Relaxed surfaces of LiAlZnBeS4 (I-4)

Miller indices refer to the conventional cell with roughly a = 5.3 Å, c = 10.4 Å. A slab's termination, or an adsorbate's site, needn't be the most stable one. Unless it was free, the lattice is the bulk crystal's, which may come from another functional.

A (101) slab (6 Al, 6 Be, 6 Li, 24 S and 6 Zn atoms), relaxed in r2SCAN with the first 18 atoms held:
48
Lattice="6.3757 0 0 -1.9832 9.6295 0 0 0 28.1881" pbc="T T F"
Li 4.179 1.002 11.739
Li 0 5.817 11.739
S 3.164 3.071 12.262
S -1.015 7.886 12.262
Zn 0.992 2.456 12.917
Zn 3.188 7.271 12.917
S -0.046 4.432 13.655
S 2.151 9.247 13.655
Al 4.179 3.91 14.094
Al 0 8.725 14.094
S 0.816 0.93 14.696
S 3.012 5.745 14.696
Be 5.171 0.55 15.271
Be 0.992 5.364 15.271
S 4.211 2.392 15.763
S 0.032 7.207 15.763
Li 1.983 2.004 16.449
Li 4.179 6.818 16.449
Li 6.287 0.007 7.138
S 5.374 2.068 7.518
S 1.197 6.881 7.476
Zn -0.638 6.417 8.617
Zn 3.484 1.713 8.693
S 2.163 3.54 8.864
S 4.341 8.237 8.96
Al 0.062 2.884 9.308
Al 2.16 7.647 9.288
S 5.203 4.691 9.985
S 1.017 9.527 9.98
Be 3.137 4.387 10.545
Be -1.013 9.218 10.586
S 0.038 1.418 11.049
S 2.227 6.228 11.06
S 0.972 4.082 16.961
S 3.203 8.911 16.991
Zn 1.048 8.286 17.577
Zn 5.225 3.414 17.656
S 4.095 5.391 18.338
S 1.942 0.575 18.369
Al 6.129 0.149 18.879
Al 1.934 4.813 18.879
S 0.786 6.744 19.393
Be 2.965 1.951 19.513
S 5.014 1.994 19.506
Be -1.275 6.696 19.498
S 1.963 3.352 20.483
S 4.261 8.223 20.506
Li 2.054 7.813 21.003

A (100) slab (4 Al, 4 Be, 4 Li, 16 S and 4 Zn atoms), relaxed in r2SCAN:
32
Lattice="5.292 0 0 0 10.3241 0 0 0 24.7336" pbc="T T F"
S 3.793 8.9 6.948
S 1.291 1.444 7.199
Al 2.647 0.008 8.153
Li 2.666 5.108 8.318
Be 0.34 2.149 8.74
Zn 4.973 8.241 8.655
S 3.984 1.319 9.592
S 1.195 3.84 9.67
S 3.897 6.463 9.834
S 1.503 9.001 9.75
Zn 2.711 2.587 11.049
Be 2.587 7.724 11.018
Al 5.279 5.163 11.069
Li 0.021 10.322 11.06
S 1.339 6.527 12.24
S 3.811 8.964 12.29
S 4.127 3.802 12.443
S 1.307 1.365 12.494
Al 2.659 0.001 13.664
Be 0.059 2.562 13.715
Li 2.625 5.16 13.674
Zn 5.227 7.749 13.685
S 4.041 1.301 14.9
S 1.143 3.839 14.983
S 3.954 6.481 15.142
S 1.451 9.002 15.064
Be 2.306 7.311 15.993
Zn 2.965 3.079 16.078
Li 5.272 10.27 16.416
Al 5.291 5.17 16.581
S 1.355 6.606 17.535
S 4.145 3.738 17.786

A (101) slab (3 Al, 3 Be, 3 Li, 12 S and 3 Zn atoms), relaxed in r2SCAN with the first 10 atoms held:
24
Lattice="5.292 0 0 -2.646 5.8007 0 0 0 27.6655" pbc="T T F"
Li 2.646 3.387 11.217
S 1.185 1.604 11.739
Zn 0 5.684 12.394
S -1.368 3.92 13.132
Al 0 2.18 13.571
S 4.107 0.356 14.174
Be 2.646 4.477 14.749
S 1.368 2.839 15.241
Li 2.646 0.973 15.926
S -1.461 4.991 16.449
S 1.288 4.101 7.075
Zn 2.278 2.433 8.12
S 1.182 0.459 8.399
Al 0.005 4.59 8.768
S -1.171 2.739 9.494
Be -0.059 1.006 9.969
S 1.318 5.218 10.586
Zn 0 3.293 16.983
S 3.991 1.497 17.894
Al 2.687 5.512 18.306
S 1.486 3.658 18.925
Be 2.333 1.786 18.993
S 1.338 0.365 20.021
Li -0.411 4.036 20.162

A (110) slab (3 Al, 3 Be, 3 Li, 12 S and 3 Zn atoms), relaxed in r2SCAN with the first 8 atoms held:
24
Lattice="6.3757 0 0 -1.9832 6.0594 0 0 0 23.6106" pbc="T T F"
S 0.046 2.359 10.772
Li 0 0 10.901
Al 2.196 3.03 10.901
S 2.164 5.282 11.031
S 3.212 2.134 12.706
Be 3.188 0 12.772
Zn -0.992 3.03 12.772
S -0.816 5.373 12.839
S 2.166 5.402 6.978
S -0.089 2.327 7.227
Li 2.15 3.066 7.217
Al 6.01 0.22 7.599
S -0.962 5.171 8.922
Be -0.98 3.019 8.991
Zn 1.214 6.043 9.001
S 3.369 2.335 9.1
S 2.256 5.337 14.47
Al 4.388 6.047 14.673
S 0.011 2.252 14.758
Li 2.284 2.992 14.831
Zn 2.989 0.254 16.136
Be 5.085 3.112 16.104
S -1 5.168 16.498
S 3.426 2.316 16.83

A (102) slab (6 Al, 6 Be, 6 Li, 24 S and 6 Zn atoms), relaxed in r2SCAN with the first 16 atoms held:
48
Lattice="5.292 0 0 0 14.7854 0 0 0 23.5081" pbc="T T F"
S 3.831 5.353 10.725
S 4.014 9.196 10.742
Zn 0 3.513 10.798
Li 0 7.209 10.798
Be 0 10.905 10.798
S 4.107 12.681 10.788
Al 0 14.602 10.798
S 3.924 1.606 10.935
Be 2.646 1.618 12.645
S 1.461 3.394 12.635
Al 2.646 5.315 12.645
Zn 2.646 9.011 12.645
S 1.185 10.851 12.573
Li 2.646 12.708 12.645
S 1.368 14.695 12.59
S 1.278 7.104 12.783
S 4.174 1.687 6.849
S 3.882 13.103 6.928
S 3.84 9.122 6.986
Li 5.122 11.136 7.137
S 3.83 5.365 7.162
Al 5.001 3.542 7.538
Be 4.928 14.666 7.505
Zn 4.985 7.318 7.586
Li 2.695 1.641 8.789
Zn 2.712 12.773 8.837
S 1.412 3.678 8.921
Be 2.635 5.431 8.946
S 1.502 7.197 8.946
Al 2.697 9.178 8.891
S 1.175 14.655 8.894
S 1.277 10.913 9.05
S 3.906 1.578 14.382
S 4.013 5.393 14.433
S 4.079 8.893 14.514
Al 0.037 10.756 14.539
Zn 5.286 14.468 14.478
Be 0.043 7.157 14.595
S 3.95 12.606 14.609
Li 0.065 3.481 14.677
Be 2.333 12.632 15.835
Al 2.35 1.532 15.931
Zn 2.276 5.325 15.948
Li 2.455 8.861 16.287
S 1.35 10.979 16.316
S 0.982 7.047 16.4
S 1.392 14.394 16.399
S 1.445 3.311 16.702
